Relaxed structures: amorphous SiO2/HfO2 with an oxide layer of 50% Al and 50% Sr

Each slab has the added oxide between SiO2 below and HfO2 above. Learned potentials melted, quenched and relaxed it. DFT then relaxed only its middle, for up to 12 steps.

A slab (Al4Hf24O106Si24Sr4), relaxed in r2SCAN:
162
Lattice="10.5 0 0 0 10.5 0 0 0 29" pbc="T T F"
O 8.34 2.939 5.238
O 9.342 5.638 5.477
O 2.795 9.296 5.668
O 4.373 0.968 5.826
O 0.444 3.66 5.836
O 0.24 7.899 5.801
Si 9.357 4.074 5.924
O 2.63 5.498 5.942
O 7.881 7.636 6.198
O 5.598 9.187 6.248
Si 9.432 7.019 6.345
O 2.979 3.093 6.442
O 5.832 3.13 6.366
Si 4.148 9.952 6.373
O 5.072 6.774 6.535
Si 1.552 8.604 6.54
Si 7.42 2.819 6.646
Si 1.805 4.212 6.567
Si 4.413 2.364 6.674
Si 6.339 7.835 6.812
Si 3.541 6.37 6.99
O 8.438 3.956 7.322
O 2.469 7.542 7.405
O 0.802 9.751 7.404
O 7.462 1.465 7.579
O 9.897 6.681 7.885
O 1.189 4.68 8.024
O 3.784 10.035 7.966
O 4.423 2.023 8.262
O 3.766 5.393 8.265
O 6.7 7.83 8.39
Si 0.62 0.262 8.643
O 9.77 1.144 8.63
O 1.883 1.278 8.644
Si 3.447 0.871 8.827
Si 0.252 5.694 8.885
Si 8.202 1.289 9.034
O 6.271 5.267 9.155
Si 4.689 5.136 9.566
O 7.616 10.37 9.577
O 9.652 4.9 9.784
Si 6.326 6.949 9.788
O 1.037 6.615 9.978
O 8.073 2.405 10.144
O 0.663 10.067 10.156
O 4.015 3.824 10.309
O 3.999 0.988 10.357
O 4.779 6.519 10.415
O 7.821 6.823 10.553
O 6.012 8.452 10.651
Si 6.736 9.791 10.744
Si 8.744 5.573 10.945
Si 4.377 2.452 11.091
O 5.907 2.632 11.479
Si 7.477 2.935 11.556
Si 0.854 6.77 11.58
O 7.802 4.512 11.681
Si 0.609 9.894 11.783
O 9.872 6.157 12.039
O 6.649 0.1 12.055
O 0.737 8.297 12.101
O 2.082 6.065 12.309
O 3.569 2.139 12.46
O 9.752 10.379 12.505
O 1.94 10.493 12.548
O 8.107 2.334 12.871
Si 3.165 0.784 13.26
Al 8.85 0.949 13.635
O 3.691 4.452 13.626
Si 3.072 5.904 13.594
O 4.298 6.962 13.562
Al 6.166 10.105 13.685
O 4.39 10.35 13.743
O 6.471 8.393 13.881
Sr 8.756 7.478 14.219
Si 5.635 7.133 14.506
O 7.509 0.282 14.579
O 2.61 1.53 14.615
O 9.976 1.81 14.622
Al 3.717 3.133 14.742
O 6.753 5.977 14.673
O 2.102 6.285 14.889
O 5.214 2.53 15.249
Sr 7.35 3.511 15.227
Sr 2.103 8.796 15.567
Hf 0.972 2.155 15.757
O 2.464 3.708 15.848
O 4.968 7.622 15.922
O 10.486 4.097 16.091
Al 1.467 5.134 16.054
O 10.369 7.749 16.07
O 0.789 0.245 16.503
Sr 5.277 0.855 17.084
O 6.555 3.024 17.658
O 1.068 5.771 17.688
O 3.438 9.144 17.668
O 9.074 2.314 17.915
O 1.055 2.401 17.883
O 3.659 5.734 17.91
O 8.974 5.746 17.94
Hf 4.819 7.536 17.885
Hf 10.091 7.463 17.959
O 3.843 2.522 18.06
O 9.213 9.375 18.062
Hf 10.252 0.646 18.191
Hf 10.266 4.055 18.213
O 6.152 5.973 18.266
Hf 5.04 4.159 18.433
O 6.315 8.657 18.442
O 6.602 0.675 19.157
O 1.201 7.801 19.194
O 1.256 0.408 19.439
Hf 2.481 2.308 19.445
Hf 7.565 2.38 19.376
Hf 2.338 5.874 19.422
Hf 7.671 5.706 19.512
Hf 2.622 9.396 19.493
Hf 7.727 9.513 19.484
O 1.202 4.159 19.653
O 6.396 4.042 19.948
O 8.965 4.089 19.891
O 8.684 7.541 19.871
O 3.756 7.58 19.891
O 3.686 0.591 19.983
O 9.012 0.677 19.967
O 3.679 4.165 19.998
O 2.526 2.357 21.604
O 7.777 2.357 21.595
O 2.527 5.856 21.606
O 7.778 5.857 21.594
O 2.526 9.359 21.605
O 7.776 9.358 21.595
O 5.051 2.353 21.8
O 10.304 2.354 21.795
O 5.052 5.852 21.798
O 10.305 5.854 21.793
O 5.051 9.353 21.8
O 10.303 9.353 21.796
Hf 3.938 0.604 22.092
Hf 9.191 0.603 22.08
Hf 3.938 4.103 22.091
Hf 9.19 4.104 22.079
Hf 3.94 7.603 22.09
Hf 9.191 7.603 22.079
Hf 1.273 2.353 23.187
Hf 6.528 2.352 23.181
Hf 1.273 5.852 23.187
Hf 6.527 5.852 23.181
Hf 1.274 9.352 23.188
Hf 6.527 9.352 23.182
O 7.82 7.604 23.549
O 0.127 0.603 23.608
O 2.568 0.606 23.564
O 5.381 0.602 23.613
O 7.821 0.605 23.552
O 0.126 4.104 23.609
O 2.568 4.103 23.563
O 5.38 4.103 23.612
O 7.82 4.105 23.55
O 0.126 7.602 23.609
O 2.568 7.605 23.561
O 5.38 7.602 23.613

A slab (Al4Hf24O106Si24Sr4), relaxed in r2SCAN:
162
Lattice="10.5 0 0 0 10.5 0 0 0 29" pbc="T T F"
O 6.88 1.986 5.342
O 9.453 3.037 5.332
O 0.9 5.006 5.436
O 8.8 5.603 5.556
O 7.811 8.13 5.577
O 8.746 0.333 5.715
O 3.539 5.602 5.733
O 6.226 5.941 5.835
Si 8.409 1.913 5.918
O 1.839 7.519 5.946
O 4.389 0.881 5.995
O 4.967 3.49 6.041
Si 9.922 4.499 5.952
Si 2.026 5.938 6.199
Si 7.684 6.596 6.179
O 2.057 10.131 6.247
Si 5.539 1.998 6.265
O 10.185 8.838 6.265
Si 8.664 9.329 6.325
Si 4.941 5.082 6.352
Si 1.22 8.806 6.689
Si 3.386 0.126 7.036
O 8.416 2.32 7.489
O 10.035 4.465 7.581
O 3.985 9.291 7.722
O 5.978 1.661 7.811
O 1.813 5.718 7.8
O 7.998 6.759 7.793
O 8.048 9.364 7.846
O 4.933 5.23 7.955
O 3.024 1.074 8.279
O 1.264 8.725 8.31
O 1.68 3.224 8.378
Si 0.859 4.606 8.495
O 5.887 7.891 8.504
Si 7.259 2.281 8.604
Si 7.469 8.053 8.645
Si 4.512 8.521 9.023
Si 2.818 2.394 9.176
O 6.74 3.701 9.23
Si 5.258 4.409 9.301
O 9.905 10.115 9.335
O 4.174 3.225 9.394
O 3.53 7.334 9.535
Si 0.713 9.218 9.731
O 7.868 1.412 9.83
O 0.456 4.971 10.008
O 8.002 7.999 10.132
O 4.838 9.445 10.332
Si 9.085 0.506 10.371
O 5.116 5.465 10.539
O 1.637 10.181 10.635
O 2.337 2.074 10.675
O 0.323 8.015 10.733
Si 3.824 6.44 10.874
O 10.198 1.433 11.121
O 2.654 5.441 11.297
Si 1.318 1.091 11.434
Si 1.096 4.955 11.523
Si 7.933 8.551 11.644
O 8.42 10.115 11.566
Si 4.989 8.934 11.882
O 4.082 7.573 12.036
O 6.465 8.353 12.191
O 0.884 3.599 12.281
Si 0.037 7.654 12.298
O 0.46 6.122 12.483
O 8.911 7.667 12.554
O 4.839 10.2 12.853
O 1.477 0.894 13.015
Sr 8.704 2.137 13.104
O 6.196 2.09 13.438
O 0.592 8.61 13.438
Si 5.777 0.593 13.896
Al 0.872 10.175 14.198
O 7.169 10.368 14.283
Sr 1.466 3.222 14.526
O 9.861 0.452 14.715
O 9.606 3.582 14.753
O 4.813 0.768 15.199
O 2.077 9.823 15.386
Sr 5.561 3.19 15.534
Al 8.341 0.162 15.566
Sr 9.649 7.105 15.816
O 1.857 5.149 15.895
Al 3.337 0.315 15.992
O 2.679 1.936 16.332
O 7.823 1.733 16.404
O 7.482 4.744 16.448
Hf 9.042 3.413 16.554
O 8.401 9.23 16.554
O 0.194 2.728 17.664
O 10.042 5.025 17.724
Hf 1.695 5.399 17.732
O 0.682 7.352 17.741
O 3.485 10.201 17.673
O 5.643 2.985 17.877
O 8.438 7.01 17.929
O 6.135 0.061 17.991
O 6.028 7.177 18.029
O 0.929 10.475 18.126
Hf 1.922 1.814 18.156
Hf 7.394 8.875 18.247
Al 7.047 1.715 18.3
Hf 7.269 5.391 18.343
O 3.135 6.809 18.298
Hf 2.088 8.753 18.341
O 2.817 3.837 18.536
O 8.099 3.287 18.633
O 8.417 0.669 18.844
Hf 9.883 6.951 19.422
Hf 4.723 10.498 19.43
Hf 4.567 3.3 19.482
Hf 9.912 3.707 19.493
Hf 4.703 7.174 19.507
O 3.415 1.586 19.583
Hf 10.019 10.458 19.571
O 8.837 8.738 19.653
O 5.609 5.212 19.771
O 3.501 8.842 19.791
O 0.755 5.297 19.933
O 8.59 5.393 19.914
O 6 1.734 19.986
O 0.519 1.857 19.993
O 0.824 8.668 19.977
O 6.016 8.807 19.983
O 4.803 0.02 21.634
O 10.053 0.018 21.63
O 4.802 3.518 21.634
O 10.052 3.513 21.626
O 4.802 7.018 21.633
O 10.05 7.016 21.626
O 2.083 0.017 21.825
O 7.333 0.022 21.828
O 2.082 3.519 21.821
O 7.331 3.52 21.828
O 2.082 7.017 21.826
O 7.332 7.021 21.833
Hf 0.968 1.767 22.107
Hf 6.217 1.77 22.117
Hf 0.969 5.266 22.108
Hf 6.219 5.27 22.118
Hf 0.97 8.767 22.11
Hf 6.22 8.771 22.116
Hf 3.555 0.017 23.217
Hf 8.807 0.02 23.217
Hf 3.553 3.517 23.217
Hf 8.807 3.517 23.215
Hf 3.556 7.016 23.218
Hf 8.809 7.018 23.218
O 2.41 1.77 23.633
O 4.853 1.767 23.594
O 7.662 1.771 23.642
O 10.105 1.768 23.586
O 2.41 5.267 23.639
O 4.854 5.269 23.593
O 7.664 5.268 23.644
O 10.105 5.266 23.583
O 2.411 8.768 23.64
O 4.853 8.767 23.59
O 7.663 8.774 23.643
O 10.105 8.763 23.586

A slab (Al4Hf24O106Si24Sr4), relaxed in r2SCAN:
162
Lattice="10.5 0 0 0 10.5 0 0 0 29" pbc="T T F"
O 8.882 0.385 5.121
O 0.942 1.291 5.215
O 3.593 0.827 5.348
O 0.524 9.231 5.344
O 6.196 0.616 5.434
O 0.556 6.672 5.576
Si 10.387 0.167 5.701
O 7.774 2.646 5.914
O 2.601 3.229 5.857
Si 7.65 1.052 5.967
Si 2.325 1.642 5.957
O 9.667 4.363 6.073
O 2.803 8.039 6.08
Si 1.197 8.036 6.197
Si 4.857 0.524 6.332
O 7.023 5.058 6.337
O 5.389 7.23 6.263
Si 0.125 5.529 6.642
Si 8.195 3.984 6.693
O 4.294 5.002 6.668
Si 5.708 5.776 6.925
Si 4.173 8.086 6.941
O 4.696 9.592 7.033
Si 2.924 4.26 7.072
O 10.269 0.291 7.312
O 1.544 5.079 7.302
O 7.701 0.554 7.519
O 2.305 1.253 7.561
O 4.858 1.587 7.59
O 9.619 6.216 7.736
O 0.794 8.129 7.794
O 8.791 8.791 8.216
Si 8.999 10.402 8.222
O 8.339 3.732 8.29
O 3.883 7.493 8.435
Si 3.509 1.893 8.467
O 3.242 3.494 8.477
O 5.988 5.991 8.513
Si 9.894 7.629 8.472
Si 5.051 6.94 9.432
O 9.187 0.505 9.684
Si 8.521 3.856 9.913
O 3.556 1.393 9.987
O 9.822 7.288 10.064
O 5.572 8.306 10.114
O 10.059 3.683 10.404
O 8.034 5.315 10.492
O 7.706 2.561 10.562
O 4.74 5.884 10.572
Si 8.131 0.995 10.816
O 6.847 10.483 10.81
Si 8.76 6.634 11.178
Si 6.469 8.969 11.272
Si 3.23 2.16 11.404
O 1.664 2.546 11.381
O 7.752 7.986 11.421
O 4.131 3.525 11.482
Si 0.513 3.635 11.734
Si 4.527 5.028 11.886
O 1.175 5.078 11.987
O 8.905 0.728 12.182
O 1.516 7.794 12.197
O 3.673 1.24 12.613
O 3.415 5.97 12.613
O 9.397 6.438 12.606
O 5.581 9.134 12.659
Si 1.8 6.348 12.781
Sr 9.901 8.819 12.904
O 10.24 3.188 13.08
O 5.539 4.946 13.145
Sr 2.857 9.566 13.062
Al 9.436 1.692 13.547
Sr 5.452 2.445 13.857
O 10.491 0.481 14.251
Si 5.588 8.752 14.287
O 7.985 2.163 14.368
O 1.84 6.232 14.422
O 6.959 7.927 14.417
O 4.197 7.902 14.505
Hf 4.208 5.739 14.648
O 3.538 3.883 14.878
O 1.485 8.938 14.909
Sr 10.267 5.033 15.213
O 9.326 8.456 15.329
O 5.53 10.017 15.287
Si 7.959 7.62 15.663
O 8.164 6.032 15.831
O 5.654 5.945 16.032
Hf 10.457 10.023 15.979
Al 7.883 2.173 16.094
O 6.192 3.128 16.07
Hf 2.376 7.883 16.331
Al 2.783 4.052 16.453
Al 6.912 4.786 16.511
O 9.278 1.085 16.592
O 3.26 5.836 16.598
O 1.115 3.744 16.883
O 8.409 3.744 16.964
O 7.431 8.331 17.032
O 0.888 6.882 17.114
O 6.933 1.054 17.205
O 1.603 9.657 17.207
O 4.444 8.159 17.332
Hf 5.714 9.737 17.403
O 3.444 2.867 17.55
Hf 5.384 2.489 17.957
O 5.896 4.586 18.118
Hf 4.748 6.218 18.1
O 4.659 0.625 18.253
O 9.66 9.727 18.331
O 9.208 6.039 18.529
Hf 8.446 0.844 18.635
Hf 1.491 2.924 18.75
O 9.937 2.237 18.89
Hf 8.448 7.882 18.885
Hf 8.906 4.066 18.951
O 2.797 4.883 18.984
Hf 0.953 6.296 19.053
O 2.486 7.919 19.061
Hf 1.14 9.52 19.135
O 7.01 9.726 19.13
O 7.18 2.599 19.243
O 6.63 6.845 19.16
O 1.977 0.975 19.263
O 0.315 4.42 19.575
O 10.466 7.913 19.733
O 4.616 2.761 20.123
O 4.528 6.286 20.265
O 4.508 9.744 20.437
O 8.101 0.873 20.791
Hf 3.493 0.99 20.787
O 7.986 4.561 20.759
O 2.194 2.871 20.896
Hf 3.536 4.534 20.909
O 7.993 8.034 20.857
O 2.094 6.264 20.979
Hf 3.555 8.026 20.955
O 2.11 9.691 20.971
Hf 6.485 2.777 21.193
Hf 6.484 6.281 21.193
Hf 6.485 9.778 21.196
O 5.594 1.028 21.818
O 10.07 2.768 21.849
O 5.596 4.529 21.811
O 5.594 8.028 21.82
O 10.069 6.274 21.852
O 10.068 9.772 21.861
Hf 9.006 1.026 22.566
Hf 9.008 4.527 22.553
Hf 9.007 8.027 22.561
O 2.647 1.024 22.739
O 2.649 4.528 22.738
O 2.651 8.027 22.749
Hf 1.32 2.773 22.786
Hf 1.321 6.275 22.788
Hf 1.321 9.772 22.791
O 7.792 2.776 22.912
O 7.79 6.271 22.908
O 7.79 9.772 22.919
O 0.281 1.027 23.635
O 0.281 4.522 23.625
O 0.28 8.021 23.633

A slab (Al4Hf24O106Si24Sr4), relaxed in r2SCAN:
162
Lattice="10.5 0 0 0 10.5 0 0 0 29" pbc="T T F"
O 8.595 2.858 5.326
O 0.786 3.398 5.502
O 10.207 0.818 5.59
O 5.875 2.416 5.647
O 2.65 5.409 5.664
O 3.262 2.797 5.801
Si 10.053 2.413 5.928
O 3.583 8.041 5.874
O 1.741 9.798 5.866
O 4.184 0.282 6.086
Si 7.246 3.088 6.227
Si 2.167 3.931 6.205
Si 4.482 1.883 6.331
O 9.866 8.601 6.284
O 5.073 6.066 6.438
Si 0.245 10.005 6.4
O 7.181 4.684 6.509
Si 3.532 6.531 6.478
O 7.477 7.368 6.476
Si 3.209 9.513 6.462
Si 6.567 6.095 7.013
Si 8.673 8.107 7.308
O 10.048 2.59 7.538
O 7.49 2.323 7.636
O 2.063 4.099 7.84
O 4.572 2.184 7.92
O 2.935 6.519 7.998
O 0.291 10.341 7.99
O 3.147 9.309 8.064
O 8.343 9.506 8.103
Si 8.811 2.454 8.558
O 6.499 6.269 8.633
O 8.938 7.068 8.577
Si 2.335 5.307 8.91
Si 9.527 10.202 9
O 9 1.155 9.466
Si 4.601 1.779 9.474
O 8.744 3.745 9.47
O 0.873 5.387 9.598
Si 7.676 6.853 9.626
Si 3.379 9.367 9.667
O 3.99 0.348 9.837
O 6.146 1.915 9.993
O 3.375 5.365 10.158
O 4.501 8.369 10.325
O 3.724 2.776 10.412
O 9.993 9.495 10.352
O 2.016 9.034 10.493
O 7.676 5.663 10.714
O 7.63 8.104 10.676
Si 8.436 4.293 10.923
Si 0.48 5.63 11.145
O 0.117 7.174 11.214
Si 0.601 8.757 11.278
Si 6.663 1.967 11.522
O 9.847 4.569 11.663
O 7.484 3.375 11.835
Si 3.227 5.515 11.768
O 7.552 0.777 11.985
Si 3.851 2.736 12.037
Si 4.584 8.231 11.966
O 1.68 5.239 12.145
O 3.64 6.945 12.343
Si 7.61 7.943 12.336
O 5.325 2.102 12.447
O 4.076 4.32 12.463
O 6.01 7.658 12.564
O 4.244 9.609 12.647
O 2.845 1.793 12.804
O 0.516 9.02 12.844
O 8.424 6.742 13.034
O 8.176 9.111 13.322
Al 7.728 0.285 13.634
Sr 6.42 5.268 13.785
Hf 4.147 0.601 14.042
Sr 10.291 3.464 14.24
Hf 10 7.756 14.212
O 6.182 0.338 14.512
O 8.963 1.121 14.516
O 10.229 5.857 14.716
O 4.124 2.425 15.045
O 2.063 4.464 15.053
O 8.091 4.222 15.217
O 3.062 10.085 15.21
O 4.636 4.916 15.33
O 1.334 7.66 15.353
Si 3.46 3.799 15.567
O 9.044 7.872 15.944
Al 1.483 5.946 15.967
Al 1.843 9.239 16.041
Al 9.671 0.771 16.074
O 6.665 6.406 16.082
Sr 6.431 2.27 16.315
Hf 8.645 5.779 16.331
O 0.193 9.882 16.266
Sr 6.644 9.02 16.376
O 10.445 2.288 16.525
O 0.183 5.296 17.077
O 2.97 6.433 17.096
O 5.189 0.367 17.23
O 8.318 0.468 17.176
O 3.307 3.688 17.175
Hf 4.989 5.818 17.152
O 1.985 8.976 17.758
Hf 10.331 3.508 18.039
O 5.698 4.167 18.032
O 8.461 4.429 18.018
Hf 10.319 8.381 18.02
O 5.416 7.553 18.117
O 8.507 7.295 18.291
Hf 2.874 7.609 18.969
Hf 5.048 0.419 19.088
Hf 3.234 3.869 19.137
O 0.918 7.173 19.076
Hf 8.293 0.586 19.173
O 6.688 1.872 19.163
O 1.36 3.509 19.166
O 6.772 9.685 19.333
Hf 7.146 3.903 19.387
Hf 6.949 7.578 19.455
O 9.639 9.521 19.511
O 9.297 2.366 19.556
O 3.838 5.774 19.566
O 4.153 2.21 19.705
O 4.04 9.249 19.712
O 6.679 5.73 19.961
O 2.884 0.556 21.334
O 8.134 0.561 21.328
O 2.88 4.059 21.331
O 8.129 4.061 21.329
O 2.883 7.559 21.334
O 8.132 7.553 21.331
O 0.16 0.554 21.53
O 5.412 0.556 21.52
O 0.158 4.056 21.534
O 5.407 4.056 21.522
O 0.16 7.549 21.532
O 5.409 7.556 21.522
Hf 4.294 2.305 21.812
Hf 9.545 2.305 21.815
Hf 4.293 5.806 21.811
Hf 9.543 5.802 21.821
Hf 4.293 9.306 21.816
Hf 9.547 9.303 21.815
Hf 1.631 0.553 22.919
Hf 6.881 0.556 22.911
Hf 1.632 4.053 22.92
Hf 6.878 4.055 22.913
Hf 1.631 7.552 22.921
Hf 6.878 7.554 22.913
O 0.482 2.304 23.346
O 2.924 2.304 23.285
O 5.731 2.305 23.338
O 8.172 2.308 23.284
O 2.927 5.806 23.288
O 5.731 5.806 23.337
O 8.173 5.804 23.293
O 0.482 9.302 23.344
O 2.925 9.308 23.291
O 5.732 9.306 23.339
O 8.173 9.308 23.282
O 0.484 5.803 23.352

A slab (Al4Hf24O106Si24Sr4), relaxed in r2SCAN:
162
Lattice="10.5 0 0 0 10.5 0 0 0 28" pbc="T T F"
O 8.186 3.61 5.048
O 2.804 2.815 5.067
O 5.684 2.677 5.214
O 4.209 0.537 5.277
O 9.304 6.249 5.304
O 7.726 0.898 5.432
O 0.268 4.088 5.388
O 0.856 7.983 5.489
Si 4.201 2.12 5.64
Si 7.235 2.443 5.722
Si 9.264 4.665 5.721
O 8.827 8.846 5.731
O 6.186 9.282 5.71
O 3.549 8.567 5.797
Si 1.425 3.113 5.958
Si 9.853 7.605 6.041
Si 4.667 9.713 6.098
Si 7.643 9.903 6.123
O 0.707 1.694 6.352
Si 2.077 8.446 6.473
O 1.689 9.894 7.077
O 4.124 2.274 7.245
O 7.365 2.613 7.345
O 1.978 3.761 7.344
O 8.797 4.752 7.276
Si 0.971 0.713 7.635
O 2.145 7.383 7.706
O 10.065 7.369 7.667
O 4.688 10.034 7.687
O 7.71 10.076 7.734
Si 2.926 2.761 8.212
Si 7.881 3.848 8.262
O 10.11 0.345 8.398
O 1.993 1.491 8.642
Si 0.854 7.152 8.67
O 6.764 4.912 8.773
Si 8.795 10.102 8.924
Si 5.15 10.24 9.272
O 5.982 1.162 9.402
O 3.478 3.493 9.477
O 8.203 2.966 9.587
O 0.907 5.811 9.567
O 8.71 8.629 9.585
O 6.114 8.977 9.561
O 0.848 8.377 9.766
O 8.381 0.503 10.195
Si 7.316 1.7 10.185
Si 6.383 5.482 10.236
O 4.769 5.59 10.35
Si 7.328 8.41 10.42
O 4.085 10.162 10.503
O 7.125 6.843 10.571
Si 3.84 4.328 10.784
Si 1.141 5.648 11.182
Si 0.885 8.533 11.386
O 6.914 4.584 11.459
O 2.488 4.822 11.479
O 6.917 1.998 11.707
O 4.66 3.338 11.727
O 10.395 4.937 11.844
O 1.945 9.665 11.826
O 1.344 7.076 11.945
O 7.372 9.006 11.92
O 9.988 8.966 12.049
Si 3.635 9.582 12.027
Si 6.205 3.348 12.229
O 4.089 8.111 12.451
Sr 0.438 1.197 12.805
Si 8.635 9.362 12.933
O 3.846 0.148 13.235
O 8.807 0.368 13.331
O 9.457 3.176 13.366
Si 9.955 4.67 13.423
Sr 6.21 7.125 13.699
O 6.298 3.534 13.777
O 8.991 5.87 13.911
O 3.184 3.353 14.132
O 8.314 8.382 14.172
O 0.781 4.853 14.445
Sr 2.709 6.925 14.503
Al 4.621 0.087 14.814
Sr 8.01 2.042 14.832
Al 4.769 3.477 14.811
Al 9.491 7.275 14.839
Al 1.704 3.381 14.927
O 0.459 8.231 14.937
O 0.775 1.903 15.01
O 5.002 5.302 15.037
O 5.332 8.988 14.99
O 5.358 1.672 15.095
O 9.468 6.831 16.592
O 6.78 7.026 16.624
O 4.199 0.044 16.665
O 9.56 0.033 16.739
O 4.333 3.439 16.744
O 6.818 3.45 16.725
O 1.685 3.655 16.681
O 1.574 10.411 16.749
O 6.792 0.053 16.82
O 9.607 3.459 16.799
O 1.551 6.853 16.793
O 4.236 7.077 16.84
Hf 0.398 1.631 17.012
Hf 5.583 5.339 16.989
Hf 5.626 8.739 17.016
Hf 0.44 8.771 16.957
Hf 5.643 1.744 17.202
Hf 0.372 5.199 17.179
Hf 3.009 3.497 18.312
Hf 8.215 3.497 18.297
Hf 2.931 6.965 18.346
Hf 8.183 7.003 18.255
Hf 2.954 10.453 18.293
Hf 8.24 10.486 18.298
O 1.871 1.768 18.426
O 7.114 5.271 18.465
O 1.849 8.7 18.506
O 7.115 8.716 18.504
O 7.135 1.764 18.613
O 1.807 5.177 18.643
O 9.644 8.668 18.633
O 9.644 1.716 18.744
O 4.367 5.222 18.702
O 9.626 5.281 18.747
O 4.386 8.836 18.73
O 4.357 1.724 18.771
O 3.234 3.483 20.415
O 8.485 3.491 20.418
O 3.24 6.989 20.414
O 8.488 6.988 20.419
O 3.238 10.495 20.418
O 8.489 10.488 20.419
O 0.513 3.489 20.614
O 5.763 3.487 20.612
O 0.515 6.987 20.608
O 5.765 6.989 20.615
O 0.515 10.488 20.616
O 5.767 10.489 20.609
Hf 4.648 1.737 20.902
Hf 9.901 1.738 20.902
Hf 4.652 5.238 20.898
Hf 9.899 5.238 20.902
Hf 4.653 8.74 20.9
Hf 9.901 8.737 20.902
Hf 1.986 3.487 22.001
Hf 7.234 3.487 22.002
Hf 1.987 6.986 21.997
Hf 7.238 6.987 22.005
Hf 1.987 10.488 22.003
Hf 7.236 10.488 22.002
O 0.838 1.739 22.429
O 3.28 1.739 22.378
O 6.087 1.737 22.428
O 8.528 1.74 22.373
O 0.84 5.24 22.427
O 3.281 5.237 22.368
O 6.089 5.238 22.426
O 8.53 5.24 22.377
O 0.84 8.735 22.428
O 3.281 8.74 22.369
O 6.09 8.741 22.43
O 8.531 8.738 22.375

A slab (Al4Hf24O106Si24Sr4), relaxed in r2SCAN:
162
Lattice="10.5 0 0 0 10.5 0 0 0 29" pbc="T T F"
O 7.322 1.73 5.438
O 6.641 9.567 5.518
O 9.236 10.458 5.546
O 7.495 7.1 5.704
O 0.609 8.67 5.663
O 7.77 4.581 5.755
O 1.306 0.767 5.906
Si 7.697 0.242 5.99
O 10.034 6.24 5.969
O 4.83 7.526 6.105
O 2.22 6.694 6.163
Si 6.352 8.117 6.25
Si 0.179 10.134 6.201
Si 7.357 3.101 6.344
Si 8.454 5.959 6.346
O 3.028 2.708 6.377
O 4.219 4.967 6.466
Si 0.727 7.261 6.463
Si 3.73 6.478 6.73
O 5.844 3.1 6.962
Si 1.938 1.7 7.078
Si 4.263 3.494 7.133
O 8.655 2.882 7.273
O 7.672 0.173 7.624
O 6.643 8.289 7.832
O 0.143 10.117 7.831
O 0.671 2.4 7.879
O 8.443 6.073 7.979
O 0.541 7.594 8.064
O 2.887 0.908 8.165
O 3.634 6.554 8.327
Si 9.725 2.888 8.46
Si 7.491 9.409 8.633
O 3.903 3.24 8.725
Si 0.024 8.908 8.912
O 10.012 4.357 9.095
O 8.908 8.824 9.186
Si 3.534 1.8 9.393
Si 8.679 5.269 9.351
O 9.315 1.9 9.703
O 7.311 4.38 9.712
O 4.746 0.859 9.811
Si 3.929 6.447 9.888
O 6.851 9.921 10.053
O 0.868 8.913 10.241
O 5.492 6.116 10.296
O 2.994 5.234 10.395
O 3.558 7.853 10.542
O 8.97 6.214 10.641
O 2.86 2.442 10.74
Si 5.709 0.245 10.925
Si 6.227 4.785 10.895
Si 9.906 1.763 11.232
O 0.538 0.633 11.33
Si 3.285 3.93 11.296
O 0.132 3.179 11.504
O 4.95 3.922 11.495
Si 0.91 9.6 11.74
O 5.069 9.557 11.825
O 6.276 1.329 11.923
Si 3.753 8.607 11.957
O 7.274 4.977 12.16
Si 8.72 5.861 12.217
O 2.475 9.562 12.193
O 8.81 1.457 12.356
Sr 8.126 9.315 12.401
O 2.304 4.21 12.579
O 10.384 8.914 12.718
Si 0.692 3.958 12.778
O 10.128 5.242 12.863
O 4.014 7.545 13.135
O 8.269 7.047 13.168
Al 7.328 1.708 13.295
O 0.598 3.173 14.161
O 7.204 0.245 14.278
O 7.16 3.053 14.385
Sr 6.429 5.896 14.511
O 1.198 0.606 14.799
O 1.781 8.136 14.929
Sr 10.095 7.085 14.963
Hf 3.763 7.786 15.109
O 5.79 8.284 15.15
Si 0.578 2.001 15.296
O 8.446 5.295 15.681
Al 1.744 9.707 15.697
O 4.219 5.953 15.764
O 9.566 1.998 15.886
Hf 6.947 9.72 15.895
O 3.512 9.686 16.039
Hf 8.14 3.464 16.096
O 8.671 8.732 16.053
Sr 4.059 1.949 16.614
O 1.423 2.475 16.607
O 6.456 3.552 17.214
O 0.996 9.627 17.288
O 5.602 0.01 17.428
O 8.005 0.252 17.427
O 2.815 7.492 17.55
O 10.238 7.098 17.712
O 9.606 3.902 17.819
O 3.605 3.961 17.801
Hf 4.043 5.937 17.796
O 5.424 7.521 17.791
Hf 9.512 9.432 17.815
Al 0.166 2.488 17.902
Hf 3.971 9.265 18.12
O 3.182 0.62 18.36
Al 9.485 5.589 18.393
O 10.179 0.888 18.514
O 7.779 5.675 18.915
Hf 6.836 0.236 19.072
O 7.908 8.896 19.124
Hf 1.468 0.214 19.249
Hf 6.531 3.75 19.191
Hf 1.298 7.351 19.161
O 1.381 2.46 19.301
Hf 6.664 7.327 19.314
O 2.601 5.684 19.378
O 7.486 2.09 19.453
Hf 2.91 3.704 19.62
O 5.279 5.601 19.637
O 2.587 8.973 19.59
O 4.823 2.637 19.731
O 0.054 9.072 19.7
O 5.374 9.238 19.733
O 10.485 5.798 19.817
O 1.236 0.446 21.383
O 6.486 0.446 21.372
O 1.235 3.944 21.379
O 6.484 3.948 21.372
O 1.237 7.449 21.378
O 6.485 7.445 21.37
O 3.958 0.449 21.565
O 9.211 0.446 21.573
O 3.954 3.946 21.564
O 9.209 3.948 21.572
O 3.959 7.447 21.572
O 9.207 7.45 21.567
Hf 5.074 2.198 21.852
Hf 10.326 2.197 21.864
Hf 5.072 5.696 21.854
Hf 10.322 5.7 21.858
Hf 5.074 9.198 21.852
Hf 10.326 9.197 21.863
Hf 2.493 0.446 22.964
Hf 7.738 0.445 22.958
Hf 2.488 3.945 22.962
Hf 7.735 3.946 22.959
Hf 2.488 7.446 22.963
Hf 7.735 7.446 22.957
O 1.194 2.198 23.34
O 6.442 2.199 23.326
O 1.19 5.701 23.33
O 6.438 5.697 23.329
O 1.196 9.196 23.338
O 6.442 9.198 23.326
O 3.638 2.197 23.381
O 8.883 2.196 23.385
O 3.632 5.693 23.383
O 8.88 5.699 23.382
O 3.639 9.2 23.381
O 8.884 9.194 23.385
